Relaxed structures from a DFT study of these cases:
- dimethylbis(methylcyclopentadienyl)hafnium adsorbed on amorphous Si3N4 with 4.3 NH2 and 4.3 NH per nm²
- the reaction N-H* + Hf(MeCp)2Me2 → N-Hf(MeCp)2Me* + CH4 (Hf(MeCp)2Me2 = dimethylbis(methylcyclopentadienyl)hafnium) on amorphous Si3N4 with 4.3 NH2 and 4.3 NH per nm²
- the reaction N-H* + Hf(MeCp)2Me2 → N-Hf(MeCp)Me2* + MeCpH (Hf(MeCp)2Me2 = dimethylbis(methylcyclopentadienyl)hafnium) on amorphous Si3N4 with 4.3 NH2 and 4.3 NH per nm²

They can include metastable forms and reference structures, such as a clean host or a free molecule. Learned potentials proposed many of the starting structures, and made any amorphous part.

A slab (C14H76HfN92Si62), relaxed in r2SCAN+rVV10 with the first 78 atoms held:
245
Lattice="14.8504 0 0 -0.2059 15.6823 0 0 0 32.5" pbc="T T F"
H 13.02 4.703 6
H 5.492 12.544 6
H 11.577 2.737 6.169
H 2.224 5.796 6.18
H 4.048 10.578 6.169
H 9.546 13.637 6.18
H 4.895 0.087 6.398
H 6.408 2.757 6.418
H 12.217 7.928 6.398
H 13.73 10.598 6.418
H 0.223 4.558 6.589
H 7.545 12.399 6.589
H 4.157 3.87 6.727
H 11.479 11.711 6.727
H 0.017 7.137 6.786
H 7.34 14.978 6.786
Si 12.192 3.86 6.898
Si 4.664 11.701 6.898
H 9.923 7.277 7.009
H 2.395 15.118 7.009
H 13.265 0.943 7.178
H 5.736 8.784 7.178
N 12.342 7.451 7.282
N 4.814 15.292 7.282
H 1.965 1.413 7.474
N 8.97 2.868 7.483
N 0.587 4.529 7.536
Si 2.178 5.07 7.478
H 9.287 9.254 7.474
N 1.441 10.709 7.483
N 7.909 12.37 7.536
Si 9.501 12.911 7.478
N 3.631 4.099 7.553
H 8.647 6.42 7.608
H 5.314 6.986 7.606
N 10.953 11.94 7.553
H 1.118 14.262 7.608
H 12.636 14.827 7.606
Si 7.124 2.7 7.714
N 10.98 4.927 7.706
Si 14.446 10.541 7.714
N 3.452 12.768 7.706
N 5.484 6.014 7.828
N 12.807 13.855 7.828
Si 10.975 6.671 7.867
Si 13.918 7.426 7.882
Si 3.447 14.512 7.867
Si 6.389 15.267 7.882
N 8.33 5.551 8.019
N 0.802 13.392 8.019
N 13.073 3.293 8.276
N 5.545 11.134 8.276
N 2.119 1.667 8.433
Si 9.514 4.366 8.401
N 9.441 9.508 8.433
Si 1.986 12.207 8.401
N 6.909 1.189 8.522
Si 13.011 1.568 8.501
N 14.232 9.03 8.522
Si 5.483 9.41 8.501
Si 4.238 5.205 8.708
Si 11.56 13.046 8.708
Si 14.318 4.451 8.774
Si 6.811 5.541 8.783
N 2.79 6.118 8.84
Si 6.79 12.292 8.774
Si 14.133 13.382 8.783
N 10.112 13.959 8.84
Si 9.845 1.893 8.914
N 6.641 3.792 8.904
Si 2.317 9.734 8.914
N 13.964 11.633 8.904
N 11.346 1.037 8.985
N 3.818 8.878 8.985
N 14.023 6.166 9.137
N 6.495 14.007 9.137
N 10.729 7.092 9.543
N 3.201 14.934 9.543
Si 3.14 1.026 9.629
N 14.386 1.172 9.565
Si 0.964 2.195 9.617
Si 10.451 8.86 9.638
N 6.856 9.008 9.556
Si 8.278 10.03 9.61
N 9.856 3.391 9.79
Si 2.896 7.544 9.839
N 2.324 11.232 9.79
Si 10.226 15.388 9.837
N 9.028 0.709 9.892
N 1.494 8.559 9.899
N 4.626 1.681 9.999
Si 5.541 3.096 10.04
N 0.449 3.793 9.997
N 11.93 9.534 9.993
Si 12.847 10.935 10.011
N 7.765 11.627 9.995
Si 7.382 1.087 10.219
Si 14.688 8.915 10.219
N 4.676 4.535 10.341
N 6.416 6.391 10.308
N 12 12.379 10.343
N 13.748 14.231 10.305
N 2.149 1.864 10.808
Si 13.798 6.334 10.82
N 9.447 9.693 10.81
Si 6.281 14.183 10.825
Si 14.518 0.031 10.896
Si 6.986 7.872 10.893
N 6.78 2.48 11.104
Si 11.032 6.287 11.113
N 14.014 10.292 11.142
Si 3.507 14.103 11.099
N 13.669 7.937 11.231
N 6.364 0.108 11.257
N 12.506 5.328 11.279
N 4.992 13.165 11.274
Si 10.183 3.427 11.451
Si 5.719 5.376 11.504
N 3.508 7.362 11.456
Si 2.656 11.261 11.454
Si 13.085 13.189 11.49
N 10.848 15.205 11.454
Si 4.935 1.016 11.62
Si 0.705 4.336 11.622
N 0.393 5.972 11.598
N 8.427 7.31 11.618
Si 12.296 8.913 11.632
Si 8.025 12.168 11.618
N 7.725 13.805 11.591
N 0.902 15.147 11.613
N 11.707 2.663 11.831
N 9.965 5.108 11.761
N 4.181 10.499 11.826
N 2.445 12.938 11.759
N 11.082 7.722 12.14
N 3.552 15.512 12.141
N 2.308 4.321 12.239
N 9.634 12.146 12.229
N 13.686 0.73 12.273
Si 11.937 0.951 12.27
Si 2.692 2.657 12.266
N 6.149 8.578 12.255
Si 4.401 8.778 12.268
Si 9.981 10.468 12.276
N 14.523 12.572 12.32
Si 12.737 3.983 12.401
N 7.166 4.766 12.351
Si 8.522 5.785 12.418
Si 5.21 11.816 12.393
Si 1.007 13.618 12.414
N 9.076 2.66 12.515
Si 7.438 3.086 12.546
Si 3.1 5.914 12.545
H 0.489 6.463 12.479
N 1.559 10.515 12.534
Si 10.445 13.731 12.501
H 7.897 14.301 12.46
N 4.336 2.328 12.592
N 14.398 3.455 12.577
Si -0.086 10.88 12.566
N 6.872 11.294 12.586
N 11.628 10.154 12.694
Si 2.147 0.113 12.84
Si 9.466 7.951 12.85
H 12.077 11.055 12.833
N 4.753 5.657 12.892
N 12.08 13.345 12.862
H 1.947 9.794 13.136
Si 14.695 1.876 13.228
Si 7.146 9.702 13.23
N 1.618 1.695 13.316
H 9.493 2.112 13.258
N 8.918 9.526 13.328
H 4.825 2.638 13.427
H 5.089 5.192 13.722
H 12.502 13.363 13.777
N 9.499 14.35 13.774
N 11.343 0.944 13.914
N 2.172 6.432 13.886
N 9 6.629 13.879
N 3.755 8.759 13.88
N 1.466 14.474 13.874
N 6.717 2.606 14.044
N 12.316 4.566 13.962
N 14.183 10.162 14.003
N 4.787 12.401 13.966
H 9.578 15.317 14.05
H 11.417 5.008 14.084
H 2.043 7.398 14.14
H 3.852 12.779 14.056
H 13.212 10.031 14.235
H 1.518 5.799 14.314
H 6.818 1.647 14.354
H 11.749 1.74 14.4
H 3.923 7.902 14.394
H 4.175 9.51 14.419
H 11.601 0.127 14.457
H 9.101 13.751 14.479
H 9.56 6.247 14.626
H 2.021 14.095 14.626
H 4.982 11.752 14.718
H 7.029 14.888 14.723
N 14.049 1.825 14.835
H 6.973 3.204 14.821
H 12.573 4.004 14.761
N 6.467 9.592 14.813
H -0.073 10.174 14.817
H 7.51 12.403 15.042
H 6.304 8.637 15.107
H 13.92 0.886 15.193
H 10.397 12.261 15.272
H 14.638 2.32 15.495
H 6.999 10.065 15.534
H 9.224 0.806 15.656
H 10.168 10.584 15.723
C 7.058 15.409 15.669
C 10.18 11.605 16.116
C 7.656 12.263 16.106
C 8.295 0.569 16.152
H 10.645 14.437 16.372
H 5.1 14.843 16.564
C 6.034 15.377 16.652
H 10.998 11.692 16.831
C 8.868 11.91 16.758
H 5.574 12.486 16.882
C 6.615 12.28 17.078
C 7.905 1.04 17.426
C 10.257 14.565 17.389
Hf 8.05 14.212 17.595
C 6.625 0.518 17.736
H 10.511 15.583 17.706
H 10.809 13.867 18.029
H 8.493 1.675 18.073
C 8.571 11.769 18.133
C 7.185 11.973 18.33
H 5.201 1.748 18.734
C 5.796 0.852 18.93
H 9.293 11.546 18.905
H 5.104 0.046 19.176
H 6.668 11.936 19.275
H 6.414 1.049 19.806
C 7.955 14.502 19.814
H 8.309 15.503 20.085
H 8.608 13.775 20.307
H 6.962 14.385 20.26

A slab (C14H76HfN92Si62), relaxed in r2SCAN+rVV10 with the first 78 atoms held:
245
Lattice="14.8504 0 0 -0.2059 15.6823 0 0 0 32.5" pbc="T T F"
H 13.02 4.703 6
H 5.492 12.544 6
H 11.577 2.737 6.169
H 2.224 5.796 6.18
H 4.048 10.578 6.169
H 9.546 13.637 6.18
H 4.895 0.087 6.398
H 6.408 2.757 6.418
H 12.217 7.928 6.398
H 13.73 10.598 6.418
H 0.223 4.558 6.589
H 7.545 12.399 6.589
H 4.157 3.87 6.727
H 11.479 11.711 6.727
H 0.017 7.137 6.786
H 7.34 14.978 6.786
Si 12.192 3.86 6.898
Si 4.664 11.701 6.898
H 9.923 7.277 7.009
H 2.395 15.118 7.009
H 13.265 0.943 7.178
H 5.736 8.784 7.178
N 12.342 7.451 7.282
N 4.814 15.292 7.282
H 1.965 1.413 7.474
N 8.97 2.868 7.483
N 0.587 4.529 7.536
Si 2.178 5.07 7.478
H 9.287 9.254 7.474
N 1.441 10.709 7.483
N 7.909 12.37 7.536
Si 9.501 12.911 7.478
N 3.631 4.099 7.553
H 8.647 6.42 7.608
H 5.314 6.986 7.606
N 10.953 11.94 7.553
H 1.118 14.262 7.608
H 12.636 14.827 7.606
Si 7.124 2.7 7.714
N 10.98 4.927 7.706
Si 14.446 10.541 7.714
N 3.452 12.768 7.706
N 5.484 6.014 7.828
N 12.807 13.855 7.828
Si 10.975 6.671 7.867
Si 13.918 7.426 7.882
Si 3.447 14.512 7.867
Si 6.389 15.267 7.882
N 8.33 5.551 8.019
N 0.802 13.392 8.019
N 13.073 3.293 8.276
N 5.545 11.134 8.276
N 2.119 1.667 8.433
Si 9.514 4.366 8.401
N 9.441 9.508 8.433
Si 1.986 12.207 8.401
N 6.909 1.189 8.522
Si 13.011 1.568 8.501
N 14.232 9.03 8.522
Si 5.483 9.41 8.501
Si 4.238 5.205 8.708
Si 11.56 13.046 8.708
Si 14.318 4.451 8.774
Si 6.811 5.541 8.783
N 2.79 6.118 8.84
Si 6.79 12.292 8.774
Si 14.133 13.382 8.783
N 10.112 13.959 8.84
Si 9.845 1.893 8.914
N 6.641 3.792 8.904
Si 2.317 9.734 8.914
N 13.964 11.633 8.904
N 11.346 1.037 8.985
N 3.818 8.878 8.985
N 14.023 6.166 9.137
N 6.495 14.007 9.137
N 10.729 7.092 9.543
N 3.201 14.934 9.543
Si 3.14 1.027 9.628
N 14.388 1.171 9.56
Si 0.964 2.195 9.616
Si 10.461 8.866 9.628
N 6.858 9.01 9.561
Si 8.284 10.034 9.616
N 9.858 3.391 9.787
Si 2.901 7.545 9.84
N 2.332 11.232 9.789
Si 10.224 15.386 9.839
N 9.028 0.71 9.892
N 1.499 8.551 9.892
N 4.625 1.683 9.999
Si 5.544 3.096 10.041
N 0.449 3.793 9.997
N 11.945 9.525 9.991
Si 12.862 10.938 10.037
N 7.773 11.632 9.995
Si 7.383 1.086 10.217
Si 14.703 8.925 10.218
N 4.678 4.534 10.344
N 6.418 6.386 10.316
N 12 12.377 10.342
N 13.74 14.232 10.312
N 2.151 1.87 10.807
Si 13.8 6.34 10.822
N 9.469 9.704 10.81
Si 6.271 14.186 10.822
Si 14.515 0.035 10.896
Si 6.979 7.874 10.896
N 6.792 2.485 11.096
Si 11.028 6.259 11.098
N 14.095 10.317 11.105
Si 3.495 14.101 11.1
N 6.359 0.113 11.255
N 12.512 5.321 11.27
N 13.679 7.949 11.251
N 4.981 13.167 11.268
Si 10.185 3.415 11.446
Si 5.721 5.369 11.512
N 3.515 7.369 11.46
Si 2.654 11.258 11.452
Si 13.046 13.213 11.507
N 10.84 15.208 11.458
Si 4.927 1.013 11.616
Si 0.707 4.342 11.621
N 0.396 5.977 11.593
N 8.421 7.31 11.614
Si 12.257 8.863 11.61
Si 8.028 12.184 11.618
N 7.718 13.819 11.59
N 0.901 15.154 11.612
N 11.711 2.656 11.815
N 9.959 5.094 11.757
N 4.181 10.506 11.836
N 2.428 12.937 11.758
N 11.077 7.677 12.13
N 3.548 15.513 12.141
N 2.311 4.33 12.239
N 9.63 12.172 12.241
N 13.69 0.748 12.265
Si 11.939 0.946 12.272
Si 2.694 2.665 12.262
N 6.157 8.587 12.267
Si 4.405 8.789 12.278
Si 10.013 10.507 12.261
Si 12.738 3.97 12.39
N 7.167 4.756 12.378
Si 8.524 5.783 12.421
Si 5.209 11.827 12.398
N 14.491 12.598 12.36
Si 0.992 13.628 12.42
N 9.088 2.657 12.52
Si 7.449 3.071 12.544
Si 3.104 5.923 12.546
H 0.522 6.467 12.472
N 1.551 10.496 12.517
Si -0.087 10.914 12.547
Si 10.429 13.764 12.543
H 7.849 14.307 12.469
N 4.342 2.337 12.584
N 14.403 3.466 12.583
N 11.656 10.174 12.585
N 6.873 11.306 12.576
Si 2.144 0.119 12.84
Si 9.467 7.962 12.823
N 4.756 5.662 12.899
N 12.08 13.499 12.897
Si 14.698 1.88 13.227
H 9.5 2.061 13.229
Si 7.159 9.725 13.223
H 1.961 9.902 13.229
N 1.623 1.704 13.315
N 8.94 9.542 13.321
H 4.803 2.604 13.448
H 12.15 10.496 13.412
H 5.093 5.193 13.728
H 12.417 13.023 13.721
N 11.328 0.932 13.902
N 2.152 6.461 13.859
N 9.018 6.64 13.872
N 3.788 8.766 13.904
N 9.473 14.308 13.852
N 1.467 14.483 13.875
N 6.748 2.507 14.033
N 12.294 4.522 13.96
N 14.046 10.394 14.034
N 4.79 12.428 13.955
H 11.327 4.778 14.107
H 3.882 12.858 14.061
H 6.831 1.516 14.23
H 2.122 7.414 14.181
H 9.486 15.256 14.193
H 14.001 9.409 14.268
H 11.573 0.097 14.424
H 11.713 1.719 14.415
H 1.574 5.816 14.372
H 4.006 7.921 14.42
H 4.191 9.539 14.424
H 8.913 13.664 14.384
H 9.626 6.259 14.585
H 11.927 7.002 14.588
H 2.024 14.105 14.627
H 12.62 3.958 14.734
H 5.019 11.845 14.748
N 14.058 1.806 14.834
H 7.057 3.02 14.849
N 6.498 9.674 14.822
H 14.353 10.902 14.853
H 13.881 0.862 15.154
H 6.324 8.741 15.175
H 10.835 9.384 15.252
C 12.212 7.639 15.412
H 14.666 2.249 15.513
H 7.061 10.161 15.509
C 11.653 8.89 15.761
H 8.598 8.199 15.948
H 7.943 5.59 16.02
H 10.471 4.859 16.247
H 13.852 6.465 16.344
C 13.252 7.363 16.33
H 12.082 4.793 16.949
C 12.341 9.395 16.894
C 8.782 8.026 16.999
C 11.065 5.161 17.116
C 7.902 5.586 17.111
H 11.297 11.257 17.099
C 13.332 8.439 17.24
H 6.848 5.57 17.402
H 13.03 11.362 17.383
H 8.359 4.667 17.48
C 12.148 10.732 17.535
Hf 11.089 7.342 17.642
C 8.56 6.801 17.677
H 9.509 10.005 17.733
C 9.266 8.974 17.94
H 10.649 4.617 17.974
H 14.021 8.525 18.067
H 11.989 10.661 18.614
C 8.961 6.988 19.02
C 9.378 8.328 19.189
H 13.083 6.549 19.445
C 12.145 7.094 19.607
H 8.956 6.227 19.787
H 12.411 8.028 20.114
H 9.746 8.765 20.105
H 11.54 6.512 20.31

A slab (C14H76HfN92Si62), relaxed in r2SCAN+rVV10 with the first 78 atoms held:
245
Lattice="14.8504 0 0 -0.2059 15.6823 0 0 0 32.5" pbc="T T F"
H 13.02 4.703 6
H 5.492 12.544 6
H 11.577 2.737 6.169
H 2.224 5.796 6.18
H 4.048 10.578 6.169
H 9.546 13.637 6.18
H 4.895 0.087 6.398
H 6.408 2.757 6.418
H 12.217 7.928 6.398
H 13.73 10.598 6.418
H 0.223 4.558 6.589
H 7.545 12.399 6.589
H 4.157 3.87 6.727
H 11.479 11.711 6.727
H 0.017 7.137 6.786
H 7.34 14.978 6.786
Si 12.192 3.86 6.898
Si 4.664 11.701 6.898
H 9.923 7.277 7.009
H 2.395 15.118 7.009
H 13.265 0.943 7.178
H 5.736 8.784 7.178
N 12.342 7.451 7.282
N 4.814 15.292 7.282
H 1.965 1.413 7.474
N 8.97 2.868 7.483
N 0.587 4.529 7.536
Si 2.178 5.07 7.478
H 9.287 9.254 7.474
N 1.441 10.709 7.483
N 7.909 12.37 7.536
Si 9.501 12.911 7.478
N 3.631 4.099 7.553
H 8.647 6.42 7.608
H 5.314 6.986 7.606
N 10.953 11.94 7.553
H 1.118 14.262 7.608
H 12.636 14.827 7.606
Si 7.124 2.7 7.714
N 10.98 4.927 7.706
Si 14.446 10.541 7.714
N 3.452 12.768 7.706
N 5.484 6.014 7.828
N 12.807 13.855 7.828
Si 10.975 6.671 7.867
Si 13.918 7.426 7.882
Si 3.447 14.512 7.867
Si 6.389 15.267 7.882
N 8.33 5.551 8.019
N 0.802 13.392 8.019
N 13.073 3.293 8.276
N 5.545 11.134 8.276
N 2.119 1.667 8.433
Si 9.514 4.366 8.401
N 9.441 9.508 8.433
Si 1.986 12.207 8.401
N 6.909 1.189 8.522
Si 13.011 1.568 8.501
N 14.232 9.03 8.522
Si 5.483 9.41 8.501
Si 4.238 5.205 8.708
Si 11.56 13.046 8.708
Si 14.318 4.451 8.774
Si 6.811 5.541 8.783
N 2.79 6.118 8.84
Si 6.79 12.292 8.774
Si 14.133 13.382 8.783
N 10.112 13.959 8.84
Si 9.845 1.893 8.914
N 6.641 3.792 8.904
Si 2.317 9.734 8.914
N 13.964 11.633 8.904
N 11.346 1.037 8.985
N 3.818 8.878 8.985
N 14.023 6.166 9.137
N 6.495 14.007 9.137
N 10.729 7.092 9.543
N 3.201 14.934 9.543
Si 3.139 1.027 9.629
N 14.388 1.167 9.56
Si 0.963 2.193 9.616
Si 10.461 8.867 9.628
N 6.861 9.011 9.555
Si 8.285 10.035 9.615
N 9.858 3.39 9.79
Si 2.901 7.544 9.837
N 2.334 11.232 9.789
Si 10.226 15.389 9.832
N 9.028 0.71 9.892
N 1.5 8.551 9.891
N 4.624 1.683 9.997
Si 5.541 3.096 10.04
N 0.448 3.79 9.996
N 11.946 9.525 9.999
Si 12.865 10.937 10.04
N 7.767 11.629 9.998
Si 7.381 1.086 10.219
Si 14.704 8.925 10.217
N 4.677 4.536 10.342
N 6.414 6.392 10.309
N 12.001 12.377 10.345
N 13.747 14.226 10.317
N 2.148 1.865 10.808
Si 13.798 6.343 10.823
N 9.472 9.71 10.806
Si 6.271 14.184 10.824
Si 14.517 0.032 10.897
Si 6.985 7.875 10.89
N 6.781 2.482 11.102
Si 11.023 6.259 11.1
N 14.11 10.324 11.097
Si 3.494 14.102 11.102
N 6.359 0.111 11.254
N 12.508 5.324 11.269
N 13.68 7.953 11.254
N 4.98 13.167 11.276
N 10.854 15.211 11.445
Si 10.178 3.415 11.453
Si 5.717 5.377 11.505
N 3.515 7.366 11.457
Si 2.656 11.258 11.452
Si 13.049 13.21 11.511
Si 4.93 1.017 11.617
Si 0.703 4.339 11.619
N 0.393 5.974 11.591
N 8.429 7.314 11.607
Si 12.25 8.855 11.615
Si 8.025 12.178 11.621
N 7.712 13.81 11.589
N 0.9 15.15 11.619
N 11.705 2.662 11.836
N 9.955 5.095 11.76
N 4.182 10.504 11.839
N 2.426 12.936 11.761
N 11.076 7.672 12.141
N 3.549 15.514 12.142
N 2.307 4.328 12.238
N 9.631 12.171 12.241
N 13.692 0.747 12.265
Si 11.944 0.949 12.272
Si 2.691 2.662 12.263
N 6.159 8.585 12.255
Si 4.408 8.783 12.272
Si 10.013 10.504 12.261
Si 12.737 3.983 12.399
N 7.165 4.766 12.354
Si 8.518 5.79 12.416
Si 5.211 11.822 12.399
N 14.488 12.594 12.378
Si 0.992 13.625 12.428
N 9.072 2.654 12.519
Si 7.435 3.084 12.546
Si 3.101 5.92 12.54
H 0.528 6.46 12.471
N 1.557 10.494 12.519
Si -0.081 10.91 12.543
Si 10.433 13.765 12.512
H 7.896 14.31 12.454
N 4.335 2.332 12.588
N 14.399 3.463 12.579
N 11.661 10.177 12.586
N 6.873 11.301 12.59
Si 2.146 0.119 12.843
Si 9.465 7.96 12.836
N 4.752 5.66 12.897
N 12.077 13.5 12.898
Si 14.696 1.882 13.227
H 9.482 2.084 13.25
Si 7.163 9.711 13.227
H 1.971 9.899 13.228
N 1.619 1.703 13.317
N 8.941 9.544 13.315
H 4.82 2.634 13.428
H 12.125 10.448 13.447
H 5.083 5.166 13.713
H 12.406 13.014 13.721
N 2.136 6.465 13.843
N 9.432 14.386 13.75
N 11.355 0.925 13.916
N 8.99 6.644 13.872
N 3.796 8.751 13.902
N 1.471 14.482 13.882
N 6.71 2.596 14.041
N 12.314 4.575 13.959
N 14.065 10.348 14.032
N 4.794 12.414 13.971
H 11.398 4.983 14.078
H 3.867 12.809 14.062
H 9.591 15.33 14.071
H 2.153 7.41 14.19
H 14.152 9.359 14.236
H 6.788 1.626 14.326
H 11.655 0.106 14.436
H 11.744 1.725 14.408
H 1.598 5.813 14.389
H 4.027 7.895 14.395
H 4.235 9.502 14.427
H 9.067 13.776 14.464
H 9.549 6.266 14.623
H 2.033 14.106 14.63
H 4.983 11.769 14.729
N 14.052 1.821 14.834
H 6.992 3.166 14.829
H 12.574 4.004 14.752
N 6.497 9.594 14.816
H 14.365 10.869 14.847
H 6.979 14.889 14.785
H 6.36 8.635 15.112
H 7.531 12.402 15.056
H 13.906 0.879 15.177
H 10.391 12.248 15.17
H 14.652 2.295 15.5
H 7.033 10.074 15.53
H 9.201 0.818 15.634
H 10.242 10.583 15.703
C 7.045 15.406 15.732
C 10.237 11.621 16.049
C 7.708 12.259 16.115
C 8.296 0.572 16.171
H 10.692 14.431 16.295
H 11.081 11.766 16.724
C 8.941 11.914 16.73
H 5.136 14.822 16.718
C 6.069 15.362 16.762
H 5.649 12.461 16.951
C 6.696 12.262 17.116
C 10.327 14.581 17.317
C 7.964 1.033 17.465
Hf 8.132 14.207 17.601
H 10.583 15.608 17.603
C 6.704 0.501 17.831
H 10.9 13.903 17.961
H 8.579 1.668 18.087
C 8.686 11.764 18.113
C 7.305 11.955 18.35
H 5.301 1.701 18.893
H 9.432 11.545 18.863
C 5.929 0.823 19.065
H 6.816 11.91 19.31
H 5.273 0 19.352
C 8.119 14.478 19.826
H 6.586 1.042 19.905
H 8.469 15.483 20.089
H 8.802 13.757 20.288
H 7.146 14.344 20.309

A slab (C14H76HfN92Si62), relaxed in r2SCAN+rVV10 with the first 78 atoms held:
245
Lattice="14.8504 0 0 -0.2059 15.6823 0 0 0 32.5" pbc="T T F"
H 13.02 4.703 6
H 5.492 12.544 6
H 11.577 2.737 6.169
H 2.224 5.796 6.18
H 4.048 10.578 6.169
H 9.546 13.637 6.18
H 4.895 0.087 6.398
H 6.408 2.757 6.418
H 12.217 7.928 6.398
H 13.73 10.598 6.418
H 0.223 4.558 6.589
H 7.545 12.399 6.589
H 4.157 3.87 6.727
H 11.479 11.711 6.727
H 0.017 7.137 6.786
H 7.34 14.978 6.786
Si 12.192 3.86 6.898
Si 4.664 11.701 6.898
H 9.923 7.277 7.009
H 2.395 15.118 7.009
H 13.265 0.943 7.178
H 5.736 8.784 7.178
N 12.342 7.451 7.282
N 4.814 15.292 7.282
H 1.965 1.413 7.474
N 8.97 2.868 7.483
N 0.587 4.529 7.536
Si 2.178 5.07 7.478
H 9.287 9.254 7.474
N 1.441 10.709 7.483
N 7.909 12.37 7.536
Si 9.501 12.911 7.478
N 3.631 4.099 7.553
H 8.647 6.42 7.608
H 5.314 6.986 7.606
N 10.953 11.94 7.553
H 1.118 14.262 7.608
H 12.636 14.827 7.606
Si 7.124 2.7 7.714
N 10.98 4.927 7.706
Si 14.446 10.541 7.714
N 3.452 12.768 7.706
N 5.484 6.014 7.828
N 12.807 13.855 7.828
Si 10.975 6.671 7.867
Si 13.918 7.426 7.882
Si 3.447 14.512 7.867
Si 6.389 15.267 7.882
N 8.33 5.551 8.019
N 0.802 13.392 8.019
N 13.073 3.293 8.276
N 5.545 11.134 8.276
N 2.119 1.667 8.433
Si 9.514 4.366 8.401
N 9.441 9.508 8.433
Si 1.986 12.207 8.401
N 6.909 1.189 8.522
Si 13.011 1.568 8.501
N 14.232 9.03 8.522
Si 5.483 9.41 8.501
Si 4.238 5.205 8.708
Si 11.56 13.046 8.708
Si 14.318 4.451 8.774
Si 6.811 5.541 8.783
N 2.79 6.118 8.84
Si 6.79 12.292 8.774
Si 14.133 13.382 8.783
N 10.112 13.959 8.84
Si 9.845 1.893 8.914
N 6.641 3.792 8.904
Si 2.317 9.734 8.914
N 13.964 11.633 8.904
N 11.346 1.037 8.985
N 3.818 8.878 8.985
N 14.023 6.166 9.137
N 6.495 14.007 9.137
N 10.729 7.092 9.543
N 3.201 14.934 9.543
Si 3.138 1.026 9.628
N 14.388 1.165 9.559
Si 0.961 2.193 9.615
Si 10.452 8.864 9.634
N 6.858 9.003 9.556
Si 8.275 10.032 9.609
N 9.864 3.39 9.789
Si 2.903 7.546 9.836
N 2.336 11.234 9.785
Si 10.224 15.388 9.838
N 9.027 0.709 9.889
N 1.498 8.545 9.881
N 4.623 1.683 9.997
Si 5.542 3.095 10.039
N 0.447 3.79 9.996
N 11.923 9.55 10.047
Si 12.877 10.94 10.039
N 7.767 11.628 9.995
Si 7.382 1.083 10.216
Si 14.707 8.927 10.219
N 4.677 4.534 10.343
N 6.42 6.384 10.318
N 13.751 14.22 10.318
N 12.005 12.372 10.353
N 2.148 1.867 10.806
Si 13.795 6.343 10.823
N 9.45 9.694 10.805
Si 6.27 14.183 10.825
Si 14.518 0.029 10.897
Si 6.988 7.87 10.898
N 6.791 2.482 11.092
Si 11.019 6.249 11.102
N 14.12 10.334 11.09
Si 3.494 14.097 11.11
N 6.358 0.111 11.253
N 12.504 5.321 11.265
N 13.673 7.955 11.25
N 4.983 13.165 11.279
Si 2.665 11.25 11.443
Si 10.183 3.41 11.454
Si 5.718 5.367 11.512
N 3.523 7.374 11.455
Si 13.055 13.206 11.516
N 10.838 15.211 11.456
Si 4.926 1.013 11.613
Si 0.701 4.342 11.62
N 0.386 5.975 11.593
N 8.426 7.301 11.618
Si 12.24 8.84 11.629
Si 8.03 12.182 11.615
N 7.721 13.816 11.587
N 0.902 15.146 11.616
N 11.709 2.66 11.844
N 9.948 5.088 11.761
N 4.192 10.505 11.829
N 2.429 12.926 11.778
N 3.547 15.516 12.14
N 2.308 4.335 12.236
N 11.072 7.656 12.152
Si 10.007 10.497 12.242
N 9.646 12.164 12.213
N 13.694 0.744 12.264
Si 11.943 0.943 12.28
Si 2.691 2.669 12.257
N 6.17 8.592 12.264
Si 4.418 8.792 12.275
Si 12.738 3.984 12.403
N 7.158 4.747 12.379
Si 8.513 5.774 12.429
Si 5.215 11.823 12.413
N 14.49 12.584 12.398
Si 0.996 13.626 12.444
N 9.08 2.645 12.517
Si 7.442 3.062 12.543
Si 3.102 5.928 12.533
H 0.537 6.458 12.474
N 1.568 10.421 12.46
Si -0.045 10.901 12.534
Si 10.434 13.763 12.536
H 7.865 14.303 12.465
N 4.341 2.342 12.577
N 14.399 3.463 12.579
N 6.885 11.309 12.589
N 11.655 10.132 12.687
Si 2.144 0.126 12.838
Si 9.459 7.946 12.846
N 4.751 5.665 12.901
N 12.086 13.518 12.893
Si 14.697 1.882 13.225
H 9.491 2.058 13.234
Si 7.177 9.722 13.229
N 1.622 1.711 13.312
N 8.958 9.541 13.317
H 2.001 9.986 13.266
H 4.791 2.589 13.453
H 5.075 5.162 13.715
H 11.589 9.799 13.651
H 12.427 13.064 13.726
N 2.113 6.513 13.802
N 9.454 14.3 13.829
N 11.346 0.904 13.915
N 8.985 6.634 13.883
N 3.837 8.763 13.918
N 1.469 14.505 13.885
N 6.741 2.494 14.03
N 12.326 4.595 13.956
N 4.792 12.363 13.99
H 11.429 5.043 14.076
H 2.236 7.455 14.144
H 14.375 9.214 14.053
N 14.232 10.223 14.06
H 13.227 10.333 14.092
H 6.824 1.504 14.227
H 3.823 12.589 14.174
H 9.527 15.23 14.21
H 11.621 0.069 14.423
H 11.737 1.689 14.427
H 4.135 7.94 14.43
H 4.207 9.566 14.42
H 8.953 13.641 14.402
H 1.696 5.874 14.459
H 9.533 6.265 14.646
H 2.042 14.108 14.616
H 5.161 11.799 14.744
H 1.14 12.167 14.73
N 14.053 1.819 14.832
H 7.045 3.008 14.846
H 12.579 4.039 14.76
N 6.558 9.636 14.843
H 13.915 0.877 15.179
H 6.386 8.688 15.155
H 2.112 10.772 15.186
H 12.726 8.37 15.307
H 11.892 12.101 15.401
H 14.191 13.541 15.392
H 14.643 2.305 15.497
H 11.735 9.812 15.532
H 7.186 10.065 15.514
C 1.419 11.528 15.568
H 14.42 6.752 15.744
H 1.839 8.377 16.001
C 12.549 9.222 15.977
C 12.563 12.26 16.233
C 13.754 13.016 16.233
H 1.99 12.147 16.27
Hf 14.406 10.568 16.572
C 14.3 6.873 16.823
C 1.272 8.703 16.861
H 12.11 8.8 16.889
H 13.236 6.821 17.044
H 1.217 14.135 17.164
H -0.067 6.018 17.306
C 0.067 8.135 17.326
C 12.39 11.709 17.525
C 14.332 12.938 17.527
H 2.527 10.37 17.639
C 1.644 9.759 17.731
H 11.58 11.069 17.838
C 0.691 13.675 18
C 13.473 12.136 18.319
C 14.504 8.898 18.448
H 1.394 13.023 18.525
C 0.65 9.875 18.715
H 0.406 14.471 18.693
H 13.607 8.728 19.025
H 13.614 11.907 19.364
H 0.649 10.582 19.529
